Relaxed structures: R3c LiTaO3(11-20) on I4/mmm Sr4P2O(101)

2 cells of LiTaO3(11-20) on 2 of Sr4P2O(101), with [1-100] along [1-1-1]; the film is strained by +1.0% and −2.7% in the plane and +0.4% along its normal. The learned potential PET-MAD placed the film on the substrate, for up to three pairs of terminations. DFT then relaxed up to 6 Å on each side of the interface, with the rest of the substrate held and the rest of the film rigid, and the same atoms of each slab alone.

The interface (32 Li, 106 O, 20 P, 40 Sr and 32 Ta atoms), relaxed in r2SCAN+rVV10:
230
Lattice="2.398 8.3265 0 -9.592 0 0 0 0 57.6" pbc="T T F"
Sr -7.199 6.709 7.012
Sr -2.403 6.709 7.012
O -4.801 7.309 7.164
O -0.005 7.309 7.164
Sr -7.2 1.104 8.294
Sr -2.404 1.104 8.294
P -7.194 4.094 8.913
P -2.398 4.094 8.913
Sr -4.796 5.967 9.209
Sr 0 5.967 9.209
P -7.199 8.296 9.93
P -2.403 8.296 9.93
Sr -4.798 2.881 10.916
Sr -0.002 2.881 10.916
Sr -7.194 5.599 11.633
O -4.796 5.609 11.634
Sr -2.399 5.599 11.633
O 0 5.609 11.634
Sr -4.796 8.198 12.423
Sr 0 8.198 12.423
P -7.194 2.771 13.295
P -2.398 2.771 13.295
Sr -4.796 4.834 13.916
Sr 0 4.834 13.916
P -7.194 6.898 14.536
P -2.398 6.898 14.536
Sr -4.796 1.471 15.408
Sr 0 1.471 15.408
Sr -7.194 4.144 16.212
O -4.796 4.144 16.212
Sr -2.398 4.144 16.212
O 0 4.144 16.212
Sr -4.796 6.816 17.016
Sr 0 6.816 17.016
P -7.194 1.39 17.888
P -2.398 1.39 17.888
Sr -4.796 3.453 18.508
Sr 0 3.453 18.508
P -7.194 5.516 19.129
P -2.398 5.516 19.129
Sr -4.796 0.09 20.001
Sr 0 0.09 20.001
Sr -7.194 2.762 20.805
O -4.796 2.762 20.805
Sr -2.398 2.762 20.805
O 0 2.762 20.805
Sr -4.796 5.435 21.609
Sr 0 5.435 21.609
P -7.194 0.008 22.481
P -2.398 0.008 22.481
Sr -4.796 2.072 23.101
Sr 0 2.072 23.101
P -2.413 4.126 23.708
P -7.227 4.168 23.655
Sr -2.425 7.038 24.53
Sr -7.304 7.138 24.527
Sr -7.167 1.296 25.404
Sr -2.418 1.394 25.515
O 0.005 1.493 25.494
O -4.802 1.63 25.564
Sr 0.042 4.013 25.9
Sr -5.07 4.111 25.958
P -0.198 6.968 26.571
P -4.919 6.975 26.907
Sr -9.26 0.885 27.951
Sr -4.82 1.013 28.067
P -7.153 2.98 28.138
Sr -2.452 5.785 28.443
Sr -7.724 5.885 28.376
P -2.129 2.578 28.553
O -0.337 5.557 29.609
O -7.175 8.071 30.137
O -2.685 7.804 30.191
O -3.467 4.748 30.379
O -4.58 2.05 30.569
Li -6.274 3.73 30.716
Ta -2.928 3.081 30.774
O -7.583 5.418 30.763
Li -0.589 8.088 30.98
Li -0.324 1.645 31.141
Ta 0.104 5.059 31.288
Li -3.68 6.268 31.346
Ta -5.742 0.751 31.435
Ta -6.57 6.941 31.469
O -1.111 3.614 31.597
O -4.896 7.915 31.785
O -2.027 1.158 32.045
O -6.703 2.321 32.111
O -5.453 5.383 32.082
O -0.536 6.552 32.197
O -4.686 0.307 32.911
O -3.715 3.378 32.857
O 1.161 4.377 32.945
O 2.101 7.387 32.981
O -9.088 1.591 33.092
O -3.035 5.924 33.117
Li -1.928 3.892 33.604
Ta -1.21 0.839 33.709
Ta -4.67 4.846 33.732
Ta -7.745 2.842 33.767
Li -4.723 2.04 33.859
Li 1.096 6.066 33.922
Ta -1.704 6.973 33.914
Li -5.558 8.157 33.934
O -6.048 3.688 34.418
O -0.058 7.916 34.502
O -6.817 1.177 34.723
O -0.832 5.361 34.692
O -1.723 2.309 34.756
O -5.285 6.4 34.796
O -9.501 0.174 35.364
O -8.627 3.269 35.446
O -3.479 4.36 35.389
O -2.597 7.423 35.493
O -4.244 1.63 35.68
O -7.841 5.793 35.68
Ta -5.926 0.77 36.345
Ta 0.069 4.934 36.345
Li -0.108 1.905 36.371
Ta -2.928 2.852 36.386
Li -6.704 3.985 36.361
Li -3.705 6.068 36.371
Ta -6.525 7.015 36.386
Li -0.709 8.148 36.361
O -1.246 3.71 37.05
O -4.843 7.873 37.05
O -2.015 1.178 37.282
O -5.612 5.341 37.282
O -6.491 2.267 37.361
O -0.496 6.43 37.361
O -4.692 0.185 37.938
O -8.29 4.348 37.938
O -3.812 3.262 38.016
O -7.409 7.425 38.016
O -9.04 1.63 38.247
O -3.045 5.793 38.247
Ta -1.13 0.77 38.912
Li -4.904 1.905 38.939
Li -1.908 3.985 38.929
Ta -4.727 4.934 38.912
Li 1.091 6.068 38.939
Li -5.505 8.148 38.929
Ta -7.724 2.852 38.954
Ta -1.729 7.015 38.954
O -6.042 3.71 39.617
O -0.047 7.873 39.617
O -6.811 1.178 39.85
O -0.816 5.341 39.85
O -1.695 2.267 39.929
O -5.292 6.43 39.929
O -9.489 0.185 40.505
O -3.493 4.348 40.505
O -8.608 3.262 40.584
O -2.613 7.425 40.584
O -4.244 1.63 40.815
O -7.841 5.793 40.815
Ta -5.926 0.77 41.48
Li -0.108 1.905 41.506
Ta -2.928 2.852 41.522
Li -6.704 3.985 41.496
Ta 0.069 4.934 41.48
Li -3.705 6.068 41.506
Ta -6.525 7.015 41.522
Li -0.709 8.148 41.496
O -1.246 3.71 42.185
O -4.843 7.873 42.185
O -2.015 1.178 42.417
O -5.612 5.341 42.417
O -6.491 2.267 42.497
O -0.496 6.43 42.497
O -4.692 0.185 43.073
O -8.29 4.348 43.073
O -3.812 3.262 43.151
O -7.409 7.425 43.151
O -9.04 1.63 43.383
O -3.045 5.793 43.383
Ta -1.13 0.77 44.048
Ta -4.727 4.934 44.048
Li -4.904 1.905 44.074
Ta -7.724 2.852 44.089
Li -1.908 3.985 44.064
Li 1.091 6.068 44.074
Ta -1.729 7.015 44.089
Li -5.505 8.148 44.064
O -6.042 3.71 44.753
O -0.047 7.873 44.753
O -6.817 1.187 44.997
O -0.822 5.351 44.997
O -1.681 2.263 45.077
O -5.278 6.426 45.077
O -9.462 0.211 45.66
O -8.613 3.262 45.695
O -3.467 4.374 45.66
O -2.618 7.425 45.695
O -4.261 1.681 45.96
O -7.857 5.844 45.96
Li -0.219 1.97 46.487
Li -3.816 6.134 46.487
Ta -5.953 0.788 46.631
Ta 0.042 4.951 46.631
Ta -2.948 2.869 46.671
Li -6.721 3.901 46.686
Ta -6.545 7.032 46.671
Li -0.726 8.065 46.686
O -1.2 3.654 47.349
O -4.797 7.817 47.349
O -1.93 1.17 47.551
O -5.527 5.333 47.551
O -6.518 2.152 47.751
O -0.523 6.316 47.751
O -4.562 0.163 48.048
O -8.159 4.326 48.048
O -3.738 3.28 48.323
O -7.335 7.443 48.323
Ta -1.225 0.814 49.237
Li -1.955 3.867 49.234
Ta -4.822 4.978 49.237
Li -5.552 8.031 49.234
Li -4.896 1.876 49.285
Li 1.099 6.04 49.285
O -8.889 1.481 49.358
Ta -7.824 3.152 49.448
O -2.894 5.644 49.358
Ta -1.829 7.315 49.448
O -5.948 3.533 49.954
O 0.047 7.697 49.954
O -1.867 2.203 50.13
O -5.464 6.366 50.13
O -5.107 0.025 50.568
O 0.888 4.188 50.568

The strained slab of R3c LiTaO3(11-20) alone (32 Li, 96 O and 32 Ta atoms), relaxed in r2SCAN+rVV10:
160
Lattice="2.398 8.3265 0 -9.592 0 0 0 0 34.56" pbc="T T F"
O -0.977 6.142 6.838
Li -1.421 8.059 6.781
Li -2.954 5.978 6.863
O -3.298 7.85 7.073
O -3.518 4.271 7.316
O -9.393 0.121 7.457
O -4.144 1.521 7.713
O -7.818 5.643 7.676
Ta -0.075 5.258 8.129
O -1.016 3.558 8.185
Li -0.144 1.752 8.403
Ta -3.012 2.904 8.35
Li -6.796 4.088 8.435
Ta -6.636 7.066 8.527
Ta -5.858 0.598 8.551
O -6.676 2.276 9.038
O -5.625 5.345 9.21
O -4.958 7.889 9.196
O -1.9 1.339 9.302
O -0.531 6.391 9.505
O 1.195 4.28 9.861
O -3.754 3.317 10.018
O -4.754 0.215 10.051
O 2.017 7.39 10.076
O -9.037 1.555 10.306
O -3.029 5.79 10.326
Ta -4.759 5.007 10.83
Ta -1.189 0.81 10.93
Ta -7.768 2.868 10.888
Li 1.005 5.957 10.919
Ta -1.736 6.988 11.035
Li -5.549 8.219 11.04
Li -4.867 2.006 11.054
Li -2.074 4.035 11.114
O -6.039 3.695 11.475
O -0.107 7.932 11.67
O -6.78 1.208 11.857
O -0.857 5.345 11.896
O -5.329 6.437 11.925
O -1.707 2.311 11.966
O -9.502 0.185 12.538
O -8.618 3.291 12.542
O -3.535 4.328 12.518
O -2.636 7.416 12.646
O -4.266 1.631 12.841
O -7.863 5.794 12.841
Ta -5.948 0.772 13.506
Li -0.13 1.906 13.532
Ta -2.95 2.853 13.548
Li -6.726 3.986 13.522
Ta 0.047 4.935 13.506
Li -3.727 6.069 13.532
Ta -6.547 7.016 13.548
Li -0.732 8.149 13.522
O -1.268 3.711 14.211
O -4.865 7.874 14.211
O -2.038 1.179 14.444
O -5.634 5.342 14.444
O -6.513 2.268 14.523
O -0.518 6.431 14.523
O -4.715 0.186 15.099
O -8.312 4.35 15.099
O -3.834 3.263 15.177
O -7.431 7.426 15.177
O -9.062 1.631 15.409
O -3.067 5.794 15.409
Ta -1.152 0.772 16.074
Li -4.926 1.906 16.1
Ta -7.746 2.853 16.115
Li -1.931 3.986 16.09
Ta -4.749 4.935 16.074
Li 1.069 6.069 16.1
Ta -1.751 7.016 16.115
Li -5.527 8.149 16.09
O -6.064 3.711 16.779
O -0.069 7.874 16.779
O -6.833 1.179 17.011
O -0.838 5.342 17.011
O -1.717 2.268 17.09
O -5.314 6.431 17.09
O -9.511 0.186 17.667
O -8.63 3.263 17.745
O -3.516 4.35 17.667
O -2.635 7.426 17.745
O -4.266 1.631 17.976
O -7.863 5.794 17.976
Ta -5.948 0.772 18.641
Ta 0.047 4.935 18.641
Li -0.13 1.906 18.668
Ta -2.95 2.853 18.683
Li -6.726 3.986 18.658
Li -3.727 6.069 18.668
Ta -6.547 7.016 18.683
Li -0.732 8.149 18.658
O -1.268 3.711 19.346
O -4.865 7.874 19.346
O -2.038 1.179 19.579
O -5.634 5.342 19.579
O -6.513 2.268 19.658
O -0.518 6.431 19.658
O -4.715 0.186 20.234
O -8.312 4.35 20.234
O -3.834 3.263 20.313
O -7.431 7.426 20.313
O -9.062 1.631 20.544
O -3.067 5.794 20.544
Ta -1.152 0.772 21.209
Li -4.926 1.906 21.235
Li -1.931 3.986 21.225
Ta -4.749 4.935 21.209
Li 1.069 6.069 21.235
Li -5.527 8.149 21.225
Ta -7.746 2.853 21.251
Ta -1.751 7.016 21.251
O -6.064 3.711 21.914
O -0.069 7.874 21.914
O -6.839 1.189 22.158
O -1.703 2.264 22.238
O -0.844 5.352 22.158
O -5.301 6.427 22.238
O -9.484 0.212 22.821
O -3.489 4.375 22.821
O -8.635 3.263 22.857
O -2.64 7.426 22.857
O -4.283 1.682 23.121
O -7.88 5.845 23.121
Li -0.241 1.972 23.648
Li -3.838 6.135 23.648
Ta -5.975 0.789 23.793
Ta -2.97 2.87 23.832
Li -6.743 3.903 23.847
Ta 0.02 4.952 23.793
Ta -6.567 7.033 23.832
Li -0.748 8.066 23.847
O -1.222 3.655 24.51
O -4.819 7.819 24.51
O -1.952 1.171 24.712
O -5.549 5.335 24.712
O -6.54 2.154 24.913
O -0.545 6.317 24.913
O -4.584 0.164 25.209
O -8.181 4.328 25.209
O -3.76 3.281 25.484
O -7.357 7.444 25.484
Ta -1.247 0.816 26.398
Li -4.918 1.878 26.446
Li -1.977 3.869 26.396
Ta -4.844 4.979 26.398
Li 1.076 6.041 26.446
Li -5.574 8.032 26.396
O -8.911 1.482 26.519
O -2.916 5.646 26.519
Ta -7.846 3.153 26.61
Ta -1.851 7.317 26.61
O -5.97 3.535 27.115
O 0.025 7.698 27.115
O -1.889 2.204 27.291
O -5.486 6.368 27.291
O -5.129 0.026 27.729
O 0.866 4.189 27.729

The interface (32 Li, 106 O, 20 P, 40 Sr and 32 Ta atoms), relaxed in r2SCAN+rVV10:
230
Lattice="2.398 8.3265 0 -9.592 0 0 0 0 57.6" pbc="T T F"
Sr -7.199 6.709 7.26
Sr -2.403 6.709 7.26
O -4.801 7.309 7.412
O -0.005 7.309 7.412
Sr -7.2 1.104 8.542
Sr -2.404 1.104 8.542
P -7.194 4.094 9.161
P -2.398 4.094 9.161
Sr -4.796 5.967 9.457
Sr 0 5.967 9.457
P -7.199 8.296 10.178
P -2.403 8.296 10.178
Sr -4.798 2.881 11.164
Sr -0.002 2.881 11.164
Sr -7.194 5.599 11.881
O -4.796 5.609 11.882
Sr -2.399 5.599 11.881
O 0 5.609 11.882
Sr -4.796 8.198 12.671
Sr 0 8.198 12.671
P -7.194 2.771 13.543
P -2.398 2.771 13.543
Sr -4.796 4.834 14.164
Sr 0 4.834 14.164
P -7.194 6.898 14.784
P -2.398 6.898 14.784
Sr -4.796 1.471 15.656
Sr 0 1.471 15.656
Sr -7.194 4.144 16.46
O -4.796 4.144 16.46
Sr -2.398 4.144 16.46
O 0 4.144 16.46
Sr -4.796 6.816 17.264
Sr 0 6.816 17.264
P -7.194 1.39 18.136
P -2.398 1.39 18.136
Sr -4.796 3.453 18.756
Sr 0 3.453 18.756
P -7.194 5.516 19.377
P -2.398 5.516 19.377
Sr -4.796 0.09 20.249
Sr 0 0.09 20.249
Sr -7.194 2.762 21.053
O -4.796 2.762 21.053
Sr -2.398 2.762 21.053
O 0 2.762 21.053
Sr -4.796 5.435 21.857
Sr 0 5.435 21.857
P -7.194 0.008 22.729
P -2.398 0.008 22.729
Sr -4.796 2.072 23.349
Sr 0 2.072 23.349
P -2.438 4.177 23.862
P -7.202 4.149 23.964
Sr -2.475 7.109 24.764
Sr -7.174 7.069 24.85
Sr -2.364 1.264 25.638
Sr -7.207 1.397 25.719
O -4.808 1.484 25.708
O 0.028 1.546 25.763
Sr -0.259 4.091 26.09
Sr -4.718 4.019 26.288
P -0.186 6.923 27.034
P -4.907 7.024 27.17
Sr -4.645 0.746 28.072
P -2.332 2.902 28.121
Sr 0.071 1.226 28.398
Sr -7.486 6.013 28.688
P -6.817 2.904 28.825
Sr -2.612 5.709 28.799
Li -3.786 2.745 30.204
O -4.103 4.563 30.282
O -4.127 0.78 30.384
O 1.566 8.219 30.417
O 1.062 5.013 30.557
O 0.231 2.436 30.79
O -3.411 7.048 30.847
Ta -7.63 3.439 31.028
Li -7.052 0.317 31.343
Li -0.646 4.313 31.417
Li 0.999 6.635 31.491
Ta -1.113 1.31 31.605
Ta -4.637 5.63 31.633
Ta -1.792 7.869 31.743
O -6.245 4.605 31.924
O -0.937 6.173 32.128
O -2.061 3.038 32.227
O -5.656 7.285 32.285
O -7.04 1.967 32.358
O -2.659 0.452 32.492
O 0.653 4.03 33.016
O -0.12 0.985 33.124
O -3.721 5.162 33.159
O -2.958 8.188 33.186
O -4.611 2.661 33.392
O 1.419 6.765 33.379
Li -8.693 2.388 33.942
Ta -2.894 3.396 33.916
Li -5.788 4.396 33.941
Ta -5.988 1.506 34.034
Ta 0.11 5.481 33.999
Ta -6.486 7.615 33.975
Li -2.081 0.146 34.215
Li -2.703 6.42 34.193
O -1.595 4.671 34.608
O -7.604 0.528 34.712
O -6.853 3.097 34.905
O -0.884 7.167 34.926
O -2.326 1.962 34.996
O -5.931 6.109 34.969
O -4.107 4.079 35.591
O 1.845 8.219 35.579
O -5.048 0.992 35.653
O 0.973 5.133 35.652
O 0.194 2.616 35.893
O -3.403 6.779 35.893
Li -6.938 0.261 36.575
Ta -1.122 1.394 36.6
Li -3.943 2.341 36.584
Ta -7.717 3.475 36.558
Li -0.943 4.424 36.575
Ta -4.72 5.557 36.6
Li -7.539 6.504 36.584
Ta -1.722 7.638 36.558
O -2.805 0.536 37.263
O -6.402 4.699 37.263
O -2.035 3.068 37.496
O -5.632 7.231 37.496
O -7.151 1.979 37.575
O -1.156 6.142 37.575
O -0.238 0.984 38.23
O 0.642 4.061 38.151
O -3.835 5.147 38.23
O -2.955 8.224 38.151
O -4.602 2.616 38.461
O 1.393 6.779 38.461
Li -2.142 0.261 39.142
Ta -2.921 3.475 39.126
Li -5.739 4.424 39.142
Ta -6.518 7.638 39.126
Ta -5.918 1.394 39.168
Li -8.739 2.341 39.152
Ta 0.077 5.557 39.168
Li -2.744 6.504 39.152
O -7.601 0.536 39.831
O -1.606 4.699 39.831
O -2.355 1.979 40.143
O -6.831 3.068 40.063
O -5.952 6.142 40.143
O -0.836 7.231 40.063
O -4.154 4.061 40.719
O 1.841 8.224 40.719
O -5.034 0.984 40.797
O 0.961 5.147 40.797
O 0.194 2.616 41.028
O -3.403 6.779 41.028
Li -6.938 0.261 41.71
Ta -1.122 1.394 41.735
Li -3.943 2.341 41.72
Ta -7.717 3.475 41.694
Li -0.943 4.424 41.71
Ta -4.72 5.557 41.735
Li -7.539 6.504 41.72
Ta -1.722 7.638 41.694
O -2.805 0.536 42.399
O -6.402 4.699 42.399
O -2.035 3.068 42.631
O -5.632 7.231 42.631
O -7.151 1.979 42.71
O -1.156 6.142 42.71
O 0.642 4.061 43.286
O -2.955 8.224 43.286
O -0.238 0.984 43.365
O -3.835 5.147 43.365
O -4.602 2.616 43.596
O 1.393 6.779 43.596
Li -2.142 0.261 44.278
Ta -5.918 1.394 44.303
Li -8.739 2.341 44.287
Ta -2.921 3.475 44.261
Li -5.739 4.424 44.278
Ta 0.077 5.557 44.303
Li -2.744 6.504 44.287
Ta -6.518 7.638 44.261
O -7.601 0.536 44.966
O -1.606 4.699 44.966
O -6.846 3.054 45.202
O -0.851 7.218 45.202
O -2.349 1.989 45.294
O -5.946 6.153 45.294
O -4.976 0.993 45.909
O -4.129 4.004 45.892
O 1.019 5.156 45.909
O 1.866 8.167 45.892
O 0.172 2.587 46.182
O -3.425 6.75 46.182
Li -3.751 2.288 46.707
Li -7.348 6.451 46.707
Li -6.968 0.123 46.775
Ta -7.775 3.565 46.837
Li -0.973 4.286 46.775
Ta -1.78 7.728 46.837
Ta -1.023 1.297 46.973
Ta -4.62 5.46 46.973
O -2.731 0.435 47.566
O -6.328 4.598 47.566
O -7.148 1.865 47.664
O -1.154 6.029 47.664
O -2.076 2.945 47.754
O -5.673 7.108 47.754
O 0.677 4.124 48.357
O -2.92 8.287 48.357
O -0.12 0.958 48.577
O -3.717 5.122 48.577
Ta -6.291 1.573 49.301
O -4.685 2.685 49.331
Ta -0.296 5.736 49.301
O 1.31 6.848 49.331
Ta -2.779 3.267 49.442
Ta -6.376 7.43 49.442
Li 0.477 2.684 49.648
Li -3.12 6.847 49.648
Li -2.457 0.137 49.666
Li -6.054 4.3 49.666
O -7.329 0.171 50.172
O -7.228 2.849 50.195
O -1.334 4.334 50.172
O -1.233 7.012 50.195
O -2.317 1.821 50.36
O -5.914 5.984 50.36

The strained slab of R3c LiTaO3(11-20) alone (32 Li, 96 O and 32 Ta atoms), relaxed in r2SCAN+rVV10:
160
Lattice="2.398 8.3265 0 -9.592 0 0 0 0 33.6" pbc="T T F"
O -4.079 3.873 6.867
O 1.92 8.034 6.87
O -5.429 0.744 7.04
O 0.57 4.907 7.04
O 0.472 2.231 7.054
O -3.124 6.394 7.053
Li -4.252 2.189 7.542
Li 1.742 6.352 7.547
Li -7.308 0.578 7.566
Li -1.309 4.742 7.566
Ta -0.961 1.152 7.776
Ta -4.558 5.317 7.777
O -2.87 0.568 7.868
Ta -8.078 3.63 7.925
O -6.466 4.73 7.877
Ta -2.084 7.795 7.923
O -1.899 2.995 8.655
O -5.495 7.159 8.655
O -7.112 2.015 8.873
O -1.116 6.18 8.872
O -0.258 0.83 9.467
O -3.854 4.994 9.466
O 0.669 3.926 9.569
O -2.927 8.089 9.568
O -4.521 2.49 9.667
O 1.474 6.653 9.668
Ta -2.807 3.342 10.253
Ta -6.403 7.506 10.253
Ta -5.966 1.451 10.396
Li -8.76 2.179 10.443
Ta 0.028 5.615 10.396
Li -2.765 6.343 10.443
Li -1.933 0.173 10.525
Li -5.533 4.337 10.522
O -7.609 0.47 11.044
O -1.614 4.633 11.044
O -2.32 1.886 11.338
O -6.759 3.042 11.325
O -5.917 6.05 11.338
O -0.763 7.206 11.326
O -4.131 4.04 11.94
O 1.864 8.203 11.94
O -5.041 0.94 12.033
O 0.954 5.103 12.033
O 0.205 2.583 12.265
O -3.392 6.746 12.265
Li -6.927 0.228 12.946
Ta -7.706 3.442 12.93
Li -0.932 4.391 12.946
Ta -1.711 7.605 12.93
Ta -1.111 1.361 12.972
Li -3.931 2.308 12.956
Ta -4.708 5.524 12.972
Li -7.528 6.471 12.956
O -2.794 0.503 13.635
O -6.391 4.666 13.635
O -7.14 1.946 13.947
O -2.024 3.035 13.867
O -1.145 6.109 13.947
O -5.621 7.198 13.867
O 0.653 4.028 14.523
O -2.944 8.191 14.523
O -0.227 0.951 14.601
O -3.824 5.114 14.601
O -4.591 2.583 14.832
O 1.404 6.746 14.832
Li -2.131 0.228 15.514
Ta -5.907 1.361 15.539
Li -8.727 2.308 15.524
Ta -2.91 3.442 15.498
Li -5.728 4.391 15.514
Ta 0.088 5.524 15.539
Li -2.732 6.471 15.524
Ta -6.507 7.605 15.498
O -7.59 0.503 16.203
O -1.595 4.666 16.203
O -6.82 3.035 16.435
O -0.825 7.198 16.435
O -2.344 1.946 16.514
O -5.941 6.109 16.514
O -4.143 4.028 17.09
O 1.852 8.191 17.09
O -5.023 0.951 17.169
O 0.972 5.114 17.169
O 0.205 2.583 17.4
O -3.392 6.746 17.4
Li -6.927 0.228 18.082
Ta -1.111 1.361 18.107
Li -3.931 2.308 18.091
Ta -7.706 3.442 18.065
Li -0.932 4.391 18.082
Ta -4.708 5.524 18.107
Li -7.528 6.471 18.091
Ta -1.711 7.605 18.065
O -2.794 0.503 18.77
O -6.391 4.666 18.77
O -2.024 3.035 19.003
O -5.621 7.198 19.003
O -7.14 1.946 19.082
O -1.145 6.109 19.082
O -0.227 0.951 19.736
O 0.653 4.028 19.658
O -3.824 5.114 19.736
O -2.944 8.191 19.658
O -4.591 2.583 19.968
O 1.404 6.746 19.968
Li -2.131 0.228 20.649
Ta -2.91 3.442 20.633
Li -5.728 4.391 20.649
Ta -6.507 7.605 20.633
Ta -5.907 1.361 20.674
Li -8.727 2.308 20.659
Ta 0.088 5.524 20.674
Li -2.732 6.471 20.659
O -7.59 0.503 21.338
O -1.595 4.666 21.338
O -6.835 3.021 21.573
O -0.84 7.185 21.573
O -2.338 1.956 21.665
O -5.935 6.12 21.665
O -4.965 0.96 22.281
O -4.118 3.971 22.263
O 1.03 5.123 22.281
O 1.877 8.134 22.263
O 0.184 2.554 22.553
O -3.413 6.717 22.553
Li -6.956 0.09 23.147
Li -3.74 2.255 23.078
Li -0.962 4.253 23.147
Li -7.337 6.418 23.078
Ta -7.764 3.532 23.208
Ta -1.769 7.695 23.208
Ta -1.012 1.264 23.345
Ta -4.609 5.427 23.345
O -2.72 0.402 23.938
O -6.317 4.566 23.938
O -7.137 1.833 24.035
O -1.142 5.996 24.035
O -2.065 2.912 24.125
O -5.662 7.075 24.125
O 0.689 4.091 24.729
O -2.908 8.254 24.729
O -0.109 0.925 24.948
O -3.706 5.089 24.948
Ta -6.279 1.54 25.672
O -4.674 2.652 25.703
Ta -0.284 5.703 25.672
O 1.321 6.816 25.703
Ta -2.768 3.234 25.814
Ta -6.365 7.397 25.814
Li -2.446 0.104 26.037
Li 0.488 2.651 26.02
Li -6.043 4.267 26.037
Li -3.109 6.814 26.02
O -7.318 0.138 26.543
O -1.323 4.301 26.543
O -7.217 2.816 26.566
O -1.222 6.979 26.566
O -2.305 1.788 26.732
O -5.902 5.951 26.732
